Relaxed surfaces of SrLaFeO4 (I4mm)

Miller indices refer to the conventional cell with roughly a = 3.9 Å, c = 12.6 Å. A slab's termination, or an adsorbate's site, needn't be the most stable one. Unless it was free, the lattice is the bulk crystal's, which may come from another functional.

A (110) slab (4 Fe, 4 La, 16 O and 4 Sr atoms), relaxed in r2SCAN with the first 14 atoms held:
28
Lattice="5.4519 0 0 -2.7259 6.362 0 0 0 25.1824" pbc="T T F"
O 1.363 1.886 10.546
O 4.089 1.886 10.546
Fe 0 1.685 11.91
La 2.726 3.599 11.91
O 0 3.954 11.91
O 2.726 6.009 11.91
Sr 0 6.353 11.91
O 1.363 1.886 13.273
O 4.089 1.886 13.273
Fe 2.726 1.685 14.636
La 0 3.599 14.636
O 2.726 3.954 14.636
O 0 6.009 14.636
Sr 2.726 6.353 14.636
O 1.387 1.965 8.034
O 4.065 1.965 8.034
Sr 0 0.052 9.073
Fe 2.726 1.811 9.096
La 0 3.597 9.23
O 0 6.143 9.315
O 2.726 3.932 9.507
O 1.419 1.876 16.081
O 4.033 1.876 16.081
La 2.726 3.666 17.126
O 0 3.898 17.163
Sr 0 6.28 17.255
Fe 0 1.673 17.398
O 2.726 6.08 17.379

A (101) slab (6 Fe, 6 La, 24 O and 6 Sr atoms), relaxed in r2SCAN with the first 14 atoms held:
42
Lattice="6.9214 0 0 2.1472 7.4058 0 0 0 26.1181" pbc="T T F"
Fe 7.397 1.87 11.51
Fe 8.47 5.573 11.51
O 1.197 3.668 11.568
O 2.27 7.371 11.568
O 2.561 1.266 12.168
O 3.635 4.969 12.168
Sr 4.766 0.626 12.863
Sr 5.839 4.329 12.863
O 7.045 1.973 13.413
O 8.118 5.676 13.413
La 2.234 3.368 13.91
La 3.308 7.071 13.91
O 4.449 2.726 14.608
O 5.523 6.428 14.608
O 2.236 3.366 7.686
O 3.31 7.069 7.686
Fe 1.997 1.429 7.964
Fe 3.07 5.132 7.964
O 3.546 0.98 8.904
O 4.62 4.683 8.904
Sr 5.842 0.314 9.255
Sr 6.916 4.017 9.255
O 1.001 1.718 9.552
O 2.074 5.421 9.552
La 3.341 3.046 10.357
La 4.414 6.749 10.357
O 5.539 2.408 10.875
O 6.613 6.111 10.875
O 5.925 0.29 15.168
O 6.998 3.993 15.168
Fe 6.245 2.204 15.256
Fe 7.319 5.907 15.256
O 1.523 1.563 15.636
O 2.597 5.266 15.636
Sr 3.641 0.95 16.783
Sr 4.714 4.653 16.783
O 6.142 2.235 17.197
O 7.216 5.938 17.197
La 1.204 3.668 17.377
La 2.277 7.371 17.377
O 3.151 3.1 17.832
O 4.224 6.803 17.832

A (001) slab (4 Fe, 4 La, 16 O and 4 Sr atoms), relaxed in r2SCAN with the first 8 atoms held:
28
Lattice="5.4528 0 0 0 5.4519 0 0 0 26.3095" pbc="T T F"
La 2.726 0 11.772
La 0 2.726 11.772
O 0 0 12.128
O 2.726 2.726 12.128
O 2.726 0 14.182
O 0 2.726 14.182
Sr 0 0 14.526
Sr 2.726 2.726 14.526
O 0 0 7.88
O 2.726 2.726 7.88
Sr 2.726 0 8.126
Sr 0 2.726 8.126
Fe 0 0 9.8
Fe 2.726 2.726 9.8
O 1.363 1.363 10.081
O 4.09 1.363 10.081
O 1.363 4.089 10.081
O 4.09 4.089 10.081
Fe 2.726 0 16.19
Fe 0 2.726 16.19
O 1.363 1.363 16.454
O 4.09 1.363 16.454
O 1.363 4.089 16.454
O 4.09 4.089 16.454
La 0 0 18.098
La 2.726 2.726 18.098
O 2.726 0 18.513
O 0 2.726 18.513

A (103) slab (8 Fe, 8 La, 32 O and 8 Sr atoms), relaxed in r2SCAN with the first 22 atoms held:
56
Lattice="7.7108 0 0 1.9287 8.5976 0 0 0 27.0515" pbc="T T F"
La 1.927 3.481 11.86
La 5.782 3.481 11.86
Fe 3.854 0.768 11.999
Fe 7.709 0.768 11.999
O 1.926 0.917 12.135
O 5.782 0.917 12.135
Sr 3.855 6.815 12.286
Sr 7.71 6.815 12.286
O 3.854 2.447 13.526
O 7.709 2.447 13.526
O 1.927 5.264 13.481
O 5.782 5.264 13.481
O 1.927 8.218 13.561
O 5.782 8.218 13.561
La 1.926 0.888 14.713
La 5.781 0.888 14.713
Fe 1.927 6.772 14.852
Fe 5.782 6.772 14.852
O 3.854 6.921 14.988
O 7.71 6.921 14.988
Sr 3.854 4.222 15.139
Sr 7.709 4.222 15.139
O 7.715 4.829 7.856
O 3.848 5.53 8.217
O 7.703 7.587 8.174
La 6.008 6.145 8.776
La 1.694 6.163 8.788
O 1.987 3.432 9.164
O 5.731 3.504 9.224
Fe 7.722 3.63 9.238
Fe 3.847 3.869 9.323
Sr 5.759 0.864 9.529
Sr 1.959 0.853 9.61
O 3.834 2.129 10.537
O 7.733 2.143 10.5
O 2.005 7.892 10.55
O 5.707 7.867 10.555
O 7.749 4.998 10.656
O 3.831 4.801 10.988
O 7.712 0.036 16.095
O 1.939 2.789 16.169
O 5.777 5.473 16.225
O 5.79 8.412 16.291
O 5.746 2.709 16.413
O 1.935 5.72 16.547
Fe 1.93 4.12 17.539
La 7.592 6.985 17.63
La 3.967 7.054 17.617
Fe 5.758 4.354 17.761
Sr 7.66 1.558 17.998
O 3.738 4.102 18.022
O 7.815 4.124 17.984
Sr 3.924 1.547 18.082
O 1.915 0.354 18.566
O 5.823 0.239 18.66
O 5.762 5.971 18.722

A (100) slab (12 Fe, 12 La, 48 O and 12 Sr atoms), relaxed in r2SCAN with the first 28 atoms held:
84
Lattice="7.7108 0 0 0 12.7239 0 0 0 25.2785" pbc="T T F"
Sr 0.001 0.009 11.675
Sr 3.857 0.009 11.675
O 0.001 2.408 11.675
O 3.857 2.408 11.675
O 1.929 4.476 11.675
O 5.784 4.476 11.675
Fe 0.001 4.677 11.675
Fe 3.857 4.677 11.675
O 0.001 6.715 11.675
O 3.857 6.715 11.675
La 0.001 9.125 11.675
La 3.857 9.125 11.675
O 1.929 10.838 11.675
O 5.784 10.838 11.675
O 1.929 0.353 13.603
O 5.785 0.353 13.603
La 1.929 2.763 13.603
La 5.785 2.763 13.603
O 0.002 4.476 13.603
O 3.857 4.476 13.603
Sr 1.929 6.371 13.603
Sr 5.785 6.371 13.603
O 1.929 8.77 13.603
O 5.785 8.77 13.603
O 0.002 10.838 13.603
O 3.857 10.838 13.603
Fe 1.929 11.039 13.603
Fe 5.785 11.039 13.603
O 1.928 10.607 7.593
O 5.783 10.607 7.593
O 1.928 4.613 7.693
O 5.784 4.613 7.693
Fe 0.001 4.888 7.845
Fe 3.856 4.888 7.845
O 0.001 6.836 8.023
O 3.856 6.836 8.023
La 0 9.083 7.981
La 3.856 9.083 7.981
Sr 0.001 12.698 7.958
Sr 3.857 12.698 7.958
O 0.001 2.239 8.304
O 3.856 2.239 8.304
O 1.929 0.187 9.602
O 5.784 0.187 9.602
La 1.929 2.766 9.572
La 5.784 2.766 9.572
O 0.001 4.622 9.726
O 3.856 4.622 9.726
O 0.001 10.796 9.7
O 3.856 10.796 9.7
Fe 1.929 10.965 9.715
Fe 5.784 10.965 9.715
Sr 1.929 6.367 9.768
Sr 5.784 6.367 9.768
O 1.929 8.796 9.757
O 5.784 8.796 9.757
Sr 0.002 0.005 15.511
Sr 3.857 0.005 15.511
O 0.002 2.434 15.522
O 3.857 2.434 15.522
O 1.93 4.434 15.579
O 5.785 4.434 15.579
Fe 0.002 4.603 15.563
Fe 3.857 4.603 15.563
O 1.93 10.984 15.552
O 5.785 10.984 15.552
O 0.002 6.549 15.677
O 3.857 6.549 15.677
La 0.002 9.128 15.707
La 3.857 9.128 15.707
O 1.93 8.601 16.975
O 5.785 8.601 16.975
O 1.93 0.474 17.256
O 5.785 0.474 17.256
La 1.93 2.721 17.297
La 5.786 2.721 17.297
Sr 1.93 6.336 17.321
Sr 5.785 6.336 17.321
Fe 1.93 11.25 17.433
Fe 5.785 11.25 17.433
O 0.002 10.975 17.585
O 3.858 10.975 17.585
O 0.003 4.245 17.685
O 3.859 4.245 17.685
